Relaxed structures from a DFT study of S at the coincidence interface of Mo(110) with β-Si3N4(0001)

They can include metastable forms and reference structures, such as a clean host or a free molecule. Learned potentials proposed many of the starting structures, and made any amorphous part.

A periodic cell (127 Mo and 1 S atoms), relaxed in r2SCAN:
128
Lattice="12.6031 0 0 0 12.6031 0 0 0 12.6031" pbc="T T T"
Mo 3.183 0.012 0.004
Mo 9.424 0.016 0.003
Mo 3.142 3.144 0.003
Mo 9.455 3.147 0.002
Mo 6.298 3.151 0.003
Mo 12.598 3.153 0.004
Mo -0.001 6.294 0.003
Mo 3.152 6.3 0.003
Mo 6.301 6.3 0.003
Mo 9.449 6.303 0.003
Mo 0 9.406 0.003
Mo 6.303 9.448 0.002
Mo 3.149 9.454 0.003
Mo 9.457 9.459 0.003
Mo 6.301 12.6 0.003
Mo 1.571 1.563 1.576
Mo 4.731 1.575 1.58
Mo 7.868 1.575 1.58
Mo 11.024 1.573 1.581
Mo 1.574 4.726 1.577
Mo 4.722 4.722 1.577
Mo 7.878 4.722 1.577
Mo 11.028 4.729 1.577
Mo 1.578 7.872 1.58
Mo 4.725 7.876 1.578
Mo 7.878 7.878 1.577
Mo 11.025 7.875 1.581
Mo 1.564 11.037 1.563
Mo 4.726 11.024 1.58
Mo 7.878 11.024 1.58
Mo 11.043 11.042 1.565
Mo 3.138 3.136 3.142
Mo 9.462 3.138 3.143
Mo 12.602 3.146 3.147
Mo 0 9.457 3.15
Mo 9.457 9.454 3.149
Mo 3.144 12.599 3.15
Mo 9.455 12.6 3.148
Mo 12.6 0.015 3.184
Mo 6.3 3.15 3.155
Mo 0 6.302 3.155
Mo 3.149 6.295 3.153
Mo 6.301 6.301 3.155
Mo 9.453 6.297 3.153
Mo 3.149 9.451 3.151
Mo 6.302 9.451 3.152
Mo 6.3 12.602 3.155
Mo 1.576 1.575 4.734
Mo 4.723 1.573 4.727
Mo 7.878 1.574 4.727
Mo 11.025 1.576 4.736
Mo 1.573 4.721 4.726
Mo 4.725 4.725 4.73
Mo 7.874 4.726 4.729
Mo 11.027 4.722 4.726
Mo 1.575 7.877 4.728
Mo 4.726 7.874 4.729
Mo 7.877 7.876 4.729
Mo 11.028 7.877 4.727
Mo 1.577 11.023 4.729
Mo 4.724 11.026 4.727
Mo 7.879 11.028 4.726
Mo 11.026 11.025 4.729
Mo 9.45 -0.001 6.304
Mo 3.15 3.149 6.304
Mo 6.3 3.148 6.305
Mo 9.45 3.15 6.305
Mo -0.001 3.151 6.305
Mo 0 6.3 6.304
Mo 3.153 6.299 6.304
Mo 6.301 6.296 6.304
Mo 9.45 6.301 6.304
Mo -0.001 9.448 6.304
Mo 6.302 9.444 6.304
Mo 3.15 9.45 6.304
Mo 9.453 9.452 6.304
Mo -0.001 12.6 6.304
Mo 3.152 12.601 6.305
Mo 6.301 12.599 6.304
Mo 1.576 1.574 7.874
Mo 4.723 1.572 7.882
Mo 7.878 1.573 7.883
Mo 11.025 1.575 7.872
Mo 1.573 4.721 7.884
Mo 4.725 4.724 7.88
Mo 7.875 4.725 7.879
Mo 11.027 4.721 7.883
Mo 1.575 7.875 7.881
Mo 4.727 7.874 7.879
Mo 7.877 7.874 7.879
Mo 11.029 7.877 7.881
Mo 1.577 11.023 7.881
Mo 4.724 11.027 7.881
Mo 7.88 11.027 7.882
Mo 11.025 11.023 7.88
Mo 12.6 0.013 9.423
Mo -0.001 3.145 9.462
Mo 3.139 3.134 9.466
Mo 6.301 3.149 9.455
Mo 9.463 3.136 9.467
Mo -0.001 6.301 9.454
Mo 3.149 6.294 9.456
Mo 6.301 6.3 9.454
Mo 9.452 6.295 9.456
Mo 3.15 9.448 9.456
Mo 0.001 9.456 9.458
Mo 6.303 9.451 9.456
Mo 9.457 9.452 9.459
Mo 3.146 12.598 9.46
Mo 6.301 12.601 9.453
Mo 9.457 12.599 9.46
Mo 1.571 1.562 11.032
Mo 4.73 1.574 11.029
Mo 7.869 1.574 11.03
Mo 11.024 1.568 11.032
Mo 1.574 4.724 11.031
Mo 4.722 4.72 11.032
Mo 7.879 4.722 11.032
Mo 11.027 4.727 11.031
Mo 1.577 7.873 11.028
Mo 4.726 7.875 11.031
Mo 7.879 7.877 11.03
Mo 11.025 7.873 11.029
Mo 1.563 11.035 11.043
Mo 4.727 11.022 11.028
Mo 7.878 11.024 11.028
Mo 11.045 11.041 11.045
S 0.029 12.362 12.597

A periodic cell (128 Mo and 1 S atoms), relaxed in r2SCAN:
129
Lattice="12.6031 0 0 0 12.6031 0 0 0 12.6031" pbc="T T T"
S 1.569 0.007 0.006
Mo 3.705 0.007 0.004
Mo 6.398 0.006 0.005
Mo 9.343 0.006 0.009
Mo 12.035 0.006 0.009
Mo 3.178 3.178 0.006
Mo 6.312 3.174 0.006
Mo 9.428 3.174 0.007
Mo 12.561 3.179 0.007
Mo 3.141 6.307 0.006
Mo 6.295 6.307 0.007
Mo 9.445 6.308 0.007
Mo 12.599 6.308 0.008
Mo 3.179 9.436 0.007
Mo 6.313 9.44 0.007
Mo 9.428 9.441 0.007
Mo 12.562 9.437 0.007
Mo 1.568 1.635 1.633
Mo 4.783 1.643 1.644
Mo 7.871 1.601 1.603
Mo 10.959 1.645 1.646
Mo 1.571 4.736 1.579
Mo 4.723 4.746 1.586
Mo 7.87 4.742 1.587
Mo 11.02 4.746 1.587
Mo 1.569 7.881 1.579
Mo 4.722 7.869 1.587
Mo 7.87 7.873 1.587
Mo 11.02 7.87 1.588
Mo 1.568 10.983 1.632
Mo 4.782 10.971 1.644
Mo 7.87 11.014 1.603
Mo 10.958 10.973 1.646
Mo 3.179 0.006 3.178
Mo 6.313 0.006 3.175
Mo 9.427 0.006 3.176
Mo 12.561 0.006 3.179
Mo 3.147 3.176 3.176
Mo 6.301 3.176 3.177
Mo 9.438 3.177 3.179
Mo 12.591 3.178 3.177
Mo 3.143 6.308 3.16
Mo 6.294 6.308 3.162
Mo 9.447 6.308 3.161
Mo 12.598 6.308 3.161
Mo 3.148 9.438 3.176
Mo 6.301 9.439 3.177
Mo 9.438 9.439 3.178
Mo 12.593 9.439 3.177
Mo 1.569 1.58 4.735
Mo 4.722 1.586 4.747
Mo 7.87 1.586 4.744
Mo 11.02 1.586 4.747
Mo 1.569 4.734 4.733
Mo 4.722 4.736 4.737
Mo 7.87 4.735 4.735
Mo 11.02 4.737 4.738
Mo 1.569 7.882 4.733
Mo 4.722 7.879 4.738
Mo 7.87 7.881 4.734
Mo 11.019 7.878 4.738
Mo 1.57 11.036 4.735
Mo 4.722 11.029 4.746
Mo 7.87 11.029 4.743
Mo 11.02 11.03 4.747
Mo 3.141 0.006 6.308
Mo 6.295 0.005 6.308
Mo 9.446 0.007 6.309
Mo 12.599 0.006 6.309
Mo 3.143 3.161 6.308
Mo 6.295 3.161 6.308
Mo 9.446 3.162 6.309
Mo 12.597 3.161 6.309
Mo 3.14 6.307 6.308
Mo 6.289 6.307 6.308
Mo 9.451 6.308 6.308
Mo 12.6 6.308 6.309
Mo 3.144 9.454 6.308
Mo 6.295 9.453 6.308
Mo 9.446 9.454 6.309
Mo 12.597 9.455 6.309
Mo 1.568 1.579 7.881
Mo 4.721 1.585 7.87
Mo 7.87 1.585 7.873
Mo 11.019 1.586 7.87
Mo 1.569 4.733 7.883
Mo 4.722 4.737 7.878
Mo 7.871 4.734 7.882
Mo 11.019 4.736 7.879
Mo 1.569 7.881 7.883
Mo 4.721 7.878 7.878
Mo 7.87 7.88 7.882
Mo 11.019 7.879 7.879
Mo 1.568 11.035 7.881
Mo 4.721 11.029 7.87
Mo 7.871 11.028 7.873
Mo 11.019 11.029 7.87
Mo 3.18 0.006 9.437
Mo 6.313 0.006 9.441
Mo 9.428 0.006 9.442
Mo 12.562 0.006 9.439
Mo 3.147 3.176 9.439
Mo 6.302 3.176 9.439
Mo 9.44 3.175 9.44
Mo 12.592 3.177 9.44
Mo 3.149 9.438 9.44
Mo 6.302 9.438 9.438
Mo 9.44 9.438 9.44
Mo 12.593 9.439 9.441
Mo 3.143 6.307 9.455
Mo 6.294 6.307 9.456
Mo 9.447 6.307 9.455
Mo 12.597 6.308 9.456
Mo 1.57 1.633 10.983
Mo 4.782 1.642 10.971
Mo 7.871 1.601 11.014
Mo 10.96 1.643 10.973
Mo 1.568 4.735 11.037
Mo 4.721 4.744 11.028
Mo 7.87 4.742 11.03
Mo 11.019 4.746 11.03
Mo 1.567 7.88 11.038
Mo 4.721 7.868 11.029
Mo 7.87 7.872 11.03
Mo 11.018 7.869 11.03
Mo 1.57 10.981 10.982
Mo 4.782 10.97 10.971
Mo 7.87 11.013 11.013
Mo 10.957 10.971 10.973

A periodic cell (127 Mo and 1 S atoms), relaxed in r2SCAN:
128
Lattice="12.6031 0 0 0 12.6031 0 0 0 12.6031" pbc="T T T"
Mo 6.297 0 0
S 12.374 0.035 0.015
Mo 3.147 3.143 0
Mo 0.015 3.182 -0.001
Mo 6.303 3.153 0
Mo 9.458 3.15 0
Mo 0.001 6.302 -0.001
Mo 3.155 6.3 -0.001
Mo 6.304 6.302 0
Mo 9.452 6.303 0
Mo 3.151 9.456 0
Mo 6.308 9.451 -0.001
Mo 9.463 9.458 0
Mo 1.564 1.569 1.57
Mo 4.728 1.575 1.574
Mo 7.875 1.58 1.579
Mo 11.039 1.565 1.562
Mo 1.577 4.731 1.575
Mo 4.724 4.723 1.574
Mo 7.878 4.726 1.574
Mo 11.027 4.727 1.577
Mo 1.578 7.87 1.575
Mo 4.725 7.88 1.573
Mo 7.881 7.881 1.574
Mo 11.028 7.88 1.577
Mo 1.574 11.027 1.573
Mo 4.731 11.028 1.574
Mo 7.877 11.026 1.578
Mo 11.043 11.046 1.562
Mo 3.148 0 3.144
Mo 9.459 0.002 3.148
Mo 3.138 3.141 3.139
Mo 12.601 3.146 3.145
Mo 9.452 3.152 3.15
Mo 9.455 6.304 3.149
Mo 0 9.458 3.144
Mo 3.14 9.463 3.138
Mo 6.299 9.454 3.15
Mo 9.456 9.458 3.147
Mo 6.304 0.001 3.152
Mo 6.297 3.151 3.151
Mo 0.002 6.302 3.152
Mo 3.153 6.302 3.151
Mo 6.303 6.302 3.152
Mo 0.017 12.601 3.183
Mo 1.578 1.577 4.731
Mo 4.724 1.574 4.722
Mo 7.879 1.576 4.725
Mo 11.026 1.579 4.725
Mo 1.576 4.724 4.723
Mo 4.728 4.728 4.726
Mo 7.877 4.728 4.726
Mo 11.03 4.726 4.723
Mo 1.577 7.88 4.723
Mo 4.729 7.876 4.726
Mo 7.88 7.878 4.725
Mo 11.031 7.88 4.723
Mo 1.579 11.026 4.733
Mo 4.726 11.029 4.722
Mo 7.881 11.03 4.725
Mo 11.028 11.027 4.726
Mo 0 0 6.301
Mo 3.154 -0.001 6.301
Mo 6.303 0.001 6.301
Mo 9.452 0.001 6.301
Mo 0.002 3.153 6.301
Mo 3.152 3.151 6.301
Mo 6.302 3.154 6.302
Mo 9.454 3.151 6.302
Mo -0.001 6.302 6.301
Mo 3.152 6.301 6.301
Mo 6.299 6.302 6.301
Mo 9.449 6.303 6.301
Mo 0.003 9.45 6.3
Mo 3.154 9.451 6.301
Mo 6.304 9.45 6.3
Mo 9.455 9.454 6.301
Mo 1.578 1.576 7.87
Mo 4.725 1.573 7.879
Mo 7.88 1.576 7.878
Mo 11.027 1.578 7.877
Mo 1.576 4.724 7.879
Mo 4.728 4.726 7.877
Mo 7.878 4.727 7.876
Mo 11.03 4.724 7.879
Mo 1.578 7.878 7.878
Mo 4.731 7.875 7.876
Mo 7.88 7.877 7.876
Mo 11.032 7.88 7.879
Mo 1.579 11.026 7.87
Mo 4.726 11.028 7.879
Mo 7.881 11.028 7.878
Mo 11.028 11.026 7.877
Mo 0.018 12.6 9.422
Mo 3.151 -0.001 9.457
Mo 6.306 0 9.45
Mo 9.461 0 9.455
Mo -0.001 3.145 9.457
Mo 3.139 3.139 9.462
Mo 9.455 3.149 9.455
Mo 6.299 3.15 9.453
Mo 0.002 6.301 9.45
Mo 3.153 6.301 9.451
Mo 6.304 6.301 9.45
Mo 9.455 6.302 9.453
Mo 0.001 9.457 9.457
Mo 3.141 9.462 9.462
Mo 6.301 9.452 9.451
Mo 9.459 9.457 9.457
Mo 1.568 1.571 11.028
Mo 4.729 1.575 11.027
Mo 7.876 1.578 11.025
Mo 11.039 1.563 11.044
Mo 1.578 4.731 11.025
Mo 4.725 4.722 11.029
Mo 7.88 4.726 11.027
Mo 11.027 4.727 11.026
Mo 1.578 7.869 11.026
Mo 4.727 7.879 11.029
Mo 7.881 7.879 11.027
Mo 11.028 7.878 11.027
Mo 1.576 11.023 11.024
Mo 4.733 11.027 11.026
Mo 7.877 11.025 11.025
Mo 11.046 11.046 11.043
Mo 9.408 0.001 12.601
Mo 0.02 9.427 12.601
Mo 3.159 12.599 12.602

A periodic cell (90 Mo, 64 N, 1 S and 48 Si atoms), relaxed in r2SCAN with the first 43 atoms held:
203
Lattice="0 7.7175 0 -13.6428 0 0 -1.589 -1.1952 25.0863" pbc="T T T"
Mo -8.42 0.877 0.298
Mo -11.044 1.123 0.42
Mo -5.679 1.087 0.377
Mo -12.134 3.573 0.398
Mo -6.43 3.648 0.365
Mo -1.152 3.65 0.389
Mo -9.145 3.692 0.401
Mo -12.894 6.326 0.419
Mo -1.97 6.362 0.403
Mo -0.095 1.065 0.539
Mo -3.803 3.901 0.468
Mo -4.747 6.328 0.488
Mo -2.956 1.171 0.599
Mo -10.226 6.048 0.669
Mo -7.429 6.262 0.733
N -11.529 1.501 22.033
N -2.222 1.028 22.066
N -6.637 1.457 22.091
Si -14.833 2.458 22.116
N -9.056 4.964 22.099
N -4.761 5.199 22.065
N -13.46 5.405 22.12
Si -10.848 -0.092 22.189
Si -8.401 1.648 22.213
Si -4.013 3.615 22.18
N -2.261 3.849 22.215
Si -1.586 5.47 22.223
Si -7.99 6.339 22.232
N -9.079 0.025 22.329
N -4.514 -0.034 23.431
Si -12.052 2.371 23.426
N -13.751 2.521 23.428
Si -2.784 0.249 23.51
Si -5.623 1.343 23.496
Si -12.49 5.491 23.542
Si -5.175 6.053 23.508
N -11.491 -0.788 23.635
N -8.998 2.539 23.582
N -4.45 2.666 23.573
N -11.335 4.028 23.596
Si -9.538 4.213 23.588
N -6.906 6.341 23.62
N -2.11 6.243 23.74
Mo -10.166 2.339 2.572
Mo -7.422 2.381 2.599
Mo -0.183 4.957 2.598
Mo -11.997 7.499 2.638
Mo -6.511 -0.123 2.716
Mo -12.917 2.374 2.697
Mo -4.714 2.423 2.671
Mo -1.986 2.429 2.657
Mo -11.093 4.893 2.675
Mo -8.323 4.905 2.735
Mo -5.607 4.95 2.717
Mo -2.894 4.994 2.676
Mo -9.263 7.529 2.681
Mo -3.823 7.54 2.675
Mo -1.085 7.52 2.668
Mo -13.829 1.081 4.886
Mo -11.096 1.065 4.888
Mo -8.375 1.08 4.873
Mo -5.627 1.093 4.884
Mo -2.903 1.089 4.905
Mo -12.014 3.626 4.878
Mo -9.276 3.631 4.875
Mo -6.536 3.645 4.898
Mo -3.805 3.66 4.903
Mo -1.092 3.663 4.9
Mo -12.915 6.217 4.88
Mo -10.194 6.218 4.885
Mo -7.457 6.229 4.908
Mo -4.728 6.226 4.908
Mo -1.997 6.231 4.896
Mo -12.026 -0.231 7.105
Mo -9.289 -0.219 7.105
Mo -6.553 -0.21 7.125
Mo -3.818 -0.206 7.132
Mo -1.109 -0.215 7.125
Mo -12.933 2.337 7.113
Mo -10.195 2.339 7.092
Mo -7.457 2.362 7.099
Mo -4.727 2.366 7.117
Mo -2.014 2.358 7.138
Mo -13.84 4.907 7.116
Mo -11.11 4.905 7.103
Mo -8.378 4.918 7.091
Mo -5.631 4.94 7.127
Mo -2.912 4.941 7.146
Mo -5.672 1.032 9.303
Mo -11.131 1.066 9.333
Mo -8.374 1.065 9.317
Mo -11.992 3.593 9.339
Mo -9.273 3.618 9.304
Mo -6.579 3.664 9.289
Mo -10.172 6.149 9.297
Mo -12.961 6.167 9.278
Mo -7.473 6.2 9.327
Mo -2.952 1.045 9.386
Mo -13.878 1.064 9.388
Mo -3.845 3.649 9.374
Mo -1.102 3.597 9.392
Mo -4.791 6.217 9.404
Mo -2.065 6.194 9.37
Mo -11.991 -0.422 11.348
Mo -9.245 -0.203 11.413
Mo -4.809 2.424 11.398
Mo -13.644 4.866 11.421
Mo -7.461 2.409 11.481
Mo -11.074 4.845 11.502
Mo -2.958 4.98 11.537
Mo -1.211 -0.254 11.575
Mo -6.539 -0.09 11.618
Mo -10.243 2.284 11.577
Mo -8.384 4.824 11.576
Mo -5.733 5.052 11.631
Mo -12.924 2.174 11.745
Mo -2.171 2.332 11.745
Mo -3.892 -0.061 11.75
N -2.466 0.727 13.102
S -13.366 0.26 13.184
N -6.761 1.367 13.441
N -2.285 3.885 13.423
Si -10.909 -0.083 13.545
N -11.25 1.696 13.512
Si -4.069 3.573 13.5
N -8.988 4.985 13.55
N -4.698 5.209 13.485
Si -1.568 5.753 13.492
N -9.137 -0.002 13.646
Si -8.504 1.639 13.599
Si -14.192 3.335 13.596
Si -7.966 6.387 13.586
N -13.631 5.031 13.744
N -4.588 0.036 14.727
Si -2.83 0.256 14.786
Si -5.672 1.43 14.831
N -11.304 4.017 14.897
Si -9.55 4.152 14.93
Si -5.238 6.123 14.871
Si -11.924 2.396 14.951
N -8.865 2.542 15.029
N -4.559 2.793 14.965
Si -12.415 5.348 14.985
N -6.978 6.327 15.011
N -2.097 6.4 14.983
N -11.385 6.762 14.992
N -13.694 2.579 15.056
N -2.271 1.085 16.262
N -6.593 1.473 16.343
N -2.246 3.896 16.307
N -4.759 5.291 16.346
Si -10.816 -0.132 16.416
N -9.057 0.05 16.407
N -11.523 1.483 16.385
Si -8.347 1.663 16.425
Si -1.186 2.482 16.351
Si -4.015 3.69 16.363
N -9.069 4.956 16.407
N -13.414 5.395 16.423
Si -1.54 5.515 16.386
Si -8.006 6.351 16.427
N -4.541 0.035 17.733
Si -2.784 0.233 17.736
Si -5.59 1.453 17.773
Si -12.088 2.313 17.8
N -13.861 2.432 17.807
N -4.522 2.856 17.806
N -11.375 3.927 17.814
Si -9.605 4.108 17.829
Si -12.417 5.353 17.846
Si -5.259 6.139 17.79
N -2.042 6.352 17.823
N -8.838 2.517 17.858
N -7.02 6.322 17.861
N -11.345 6.754 17.855
N -2.274 1.046 19.202
N -11.584 1.467 19.232
N -6.583 1.48 19.224
Si -1.218 2.461 19.231
N -2.259 3.883 19.249
N -4.781 5.276 19.229
Si -10.826 -0.126 19.293
N -9.067 0.049 19.323
Si -8.347 1.658 19.292
Si -4.017 3.685 19.257
N -9.089 4.938 19.27
N -13.421 5.375 19.275
Si -1.552 5.497 19.278
Si -8.022 6.343 19.304
Si -2.795 0.198 20.644
Si -12.097 2.335 20.638
N -11.353 -0.953 20.74
N -4.555 0.01 20.676
Si -5.601 1.434 20.664
N -13.861 2.459 20.652
N -8.854 2.495 20.732
N -4.515 2.819 20.69
N -11.379 3.944 20.722
Si -9.601 4.098 20.706
Si -12.424 5.365 20.705
Si -5.272 6.112 20.673
N -7.029 6.322 20.74
N -2.069 6.313 20.733

A periodic cell (89 Mo, 64 N, 1 S and 48 Si atoms), relaxed in r2SCAN with the first 43 atoms held:
202
Lattice="0 7.7175 0 -13.6428 0 0 -1.589 -1.1952 25.0863" pbc="T T T"
Mo -8.42 0.877 0.298
Mo -11.044 1.123 0.42
Mo -5.679 1.087 0.377
Mo -12.134 3.573 0.398
Mo -6.43 3.648 0.365
Mo -1.152 3.65 0.389
Mo -9.145 3.692 0.401
Mo -12.894 6.326 0.419
Mo -1.97 6.362 0.403
Mo -0.095 1.065 0.539
Mo -3.803 3.901 0.468
Mo -4.747 6.328 0.488
Mo -2.956 1.171 0.599
Mo -10.226 6.048 0.669
Mo -7.429 6.262 0.733
N -11.529 1.501 22.033
N -2.222 1.028 22.066
N -6.637 1.457 22.091
Si -14.833 2.458 22.116
N -9.056 4.964 22.099
N -4.761 5.199 22.065
N -13.46 5.405 22.12
Si -10.848 -0.092 22.189
Si -8.401 1.648 22.213
Si -4.013 3.615 22.18
N -2.261 3.849 22.215
Si -1.586 5.47 22.223
Si -7.99 6.339 22.232
N -9.079 0.025 22.329
N -4.514 -0.034 23.431
Si -12.052 2.371 23.426
N -13.751 2.521 23.428
Si -2.784 0.249 23.51
Si -5.623 1.343 23.496
Si -12.49 5.491 23.542
Si -5.175 6.053 23.508
N -11.491 -0.788 23.635
N -8.998 2.539 23.582
N -4.45 2.666 23.573
N -11.335 4.028 23.596
Si -9.538 4.213 23.588
N -6.906 6.341 23.62
N -2.11 6.243 23.74
Mo -10.149 2.358 2.58
Mo -7.405 2.404 2.603
Mo -0.164 4.976 2.602
Mo -11.978 7.518 2.643
Mo -6.496 -0.106 2.723
Mo -12.9 2.394 2.701
Mo -4.699 2.439 2.679
Mo -1.97 2.448 2.659
Mo -11.075 4.91 2.686
Mo -8.305 4.926 2.749
Mo -5.589 4.967 2.727
Mo -2.881 5.013 2.681
Mo -9.244 7.549 2.684
Mo -1.068 7.539 2.676
Mo -3.806 7.558 2.681
Mo -13.798 1.12 4.894
Mo -11.062 1.101 4.899
Mo -8.342 1.111 4.89
Mo -5.598 1.126 4.896
Mo -2.875 1.125 4.913
Mo -11.982 3.667 4.894
Mo -9.243 3.665 4.893
Mo -6.502 3.677 4.918
Mo -3.773 3.696 4.92
Mo -1.063 3.703 4.912
Mo -12.884 6.251 4.891
Mo -10.162 6.251 4.899
Mo -7.425 6.257 4.925
Mo -4.7 6.26 4.925
Mo -1.962 6.268 4.906
Mo -11.97 -0.174 7.117
Mo -9.236 -0.164 7.122
Mo -6.501 -0.156 7.149
Mo -3.772 -0.166 7.136
Mo -1.066 -0.162 7.138
Mo -12.883 2.406 7.126
Mo -10.15 2.398 7.111
Mo -7.411 2.412 7.117
Mo -1.974 2.421 7.147
Mo -13.793 4.972 7.15
Mo -11.066 4.967 7.126
Mo -8.33 4.976 7.13
Mo -4.672 2.412 7.15
Mo -5.577 4.988 7.154
Mo -2.875 4.984 7.154
Mo -11.06 1.138 9.334
Mo -8.31 1.139 9.329
Mo -5.602 1.079 9.347
Mo -13.796 1.154 9.335
Mo -9.232 3.681 9.341
Mo -6.513 3.698 9.304
Mo -12.868 6.264 9.337
Mo -7.418 6.257 9.336
Mo -2.878 1.09 9.374
Mo -11.94 3.661 9.387
Mo -1.07 3.714 9.391
Mo -10.154 6.232 9.36
Mo -4.707 6.249 9.397
Mo -1.978 6.258 9.399
Mo -3.791 3.669 9.503
Mo -9.163 -0.128 11.41
Mo -1.055 -0.151 11.542
Mo -12.007 -0.136 11.473
Mo -7.24 2.443 11.515
Mo -8.293 4.831 11.538
Mo -13.58 4.971 11.483
Mo -6.487 -0.12 11.612
Mo -3.764 -0.08 11.63
Mo -10.156 2.337 11.586
Mo -1.972 2.282 11.64
Mo -12.912 2.354 11.592
Mo -10.948 5.038 11.611
Mo -5.672 5.168 11.607
S -4.742 2.724 11.675
Mo -2.858 5.113 11.692
N -2.441 0.709 13.081
N -11.562 1.396 13.338
N -2.381 3.617 13.272
N -6.784 1.341 13.447
Si -8.531 1.599 13.549
N -9.172 4.97 13.504
N -4.669 5.156 13.52
Si -1.255 6.18 13.48
Si -10.893 -0.318 13.572
Si -14.308 3.354 13.563
Si -4.061 3.568 13.599
Si -8.034 6.308 13.566
N -9.162 -0.048 13.661
N -13.662 4.998 13.795
N -4.62 -0.005 14.738
Si -2.868 0.261 14.773
Si -5.724 1.367 14.844
Si -12.058 2.21 14.839
N -11.371 3.833 14.844
Si -9.623 4.059 14.895
Si -5.266 6.08 14.862
N -13.802 2.461 14.957
N -8.911 2.47 15
N -4.611 2.735 14.97
Si -12.436 5.199 15.017
N -7.025 6.247 14.979
N -2.026 6.459 14.982
N -11.453 6.644 15.025
N -2.347 1.088 16.266
N -11.605 1.391 16.329
N -6.639 1.419 16.349
Si -1.238 2.452 16.315
N -2.289 3.883 16.256
N -4.79 5.259 16.344
Si -10.868 -0.204 16.422
N -9.109 -0.016 16.398
Si -8.398 1.601 16.41
Si -4.052 3.658 16.37
N -9.126 4.89 16.369
N -13.44 5.292 16.444
Si -1.557 5.495 16.365
Si -8.053 6.284 16.404
N -4.575 0.005 17.737
Si -2.818 0.211 17.734
Si -5.625 1.42 17.776
Si -12.123 2.263 17.755
N -13.896 2.406 17.766
N -8.873 2.467 17.843
N -4.557 2.83 17.807
N -11.4 3.874 17.793
Si -9.633 4.06 17.815
Si -5.292 6.11 17.785
N -7.056 6.275 17.837
N -2.056 6.334 17.809
Si -12.442 5.295 17.861
N -11.376 6.701 17.87
N -2.294 1.029 19.194
N -11.612 1.437 19.206
N -6.605 1.459 19.229
Si -1.234 2.442 19.212
N -2.279 3.866 19.228
N -4.802 5.258 19.224
Si -10.848 -0.153 19.291
N -9.088 0.021 19.317
Si -8.37 1.63 19.29
Si -4.037 3.667 19.254
N -9.107 4.906 19.25
N -13.44 5.344 19.286
Si -1.569 5.481 19.272
Si -8.043 6.314 19.293
Si -2.802 0.191 20.646
Si -12.105 2.319 20.623
N -13.872 2.447 20.636
N -11.362 -0.964 20.746
N -4.564 0.001 20.674
Si -5.61 1.425 20.665
N -8.865 2.482 20.727
N -4.524 2.81 20.691
N -11.386 3.931 20.712
Si -9.608 4.087 20.705
Si -12.431 5.351 20.709
Si -5.282 6.103 20.67
N -7.041 6.309 20.727
N -2.077 6.304 20.728
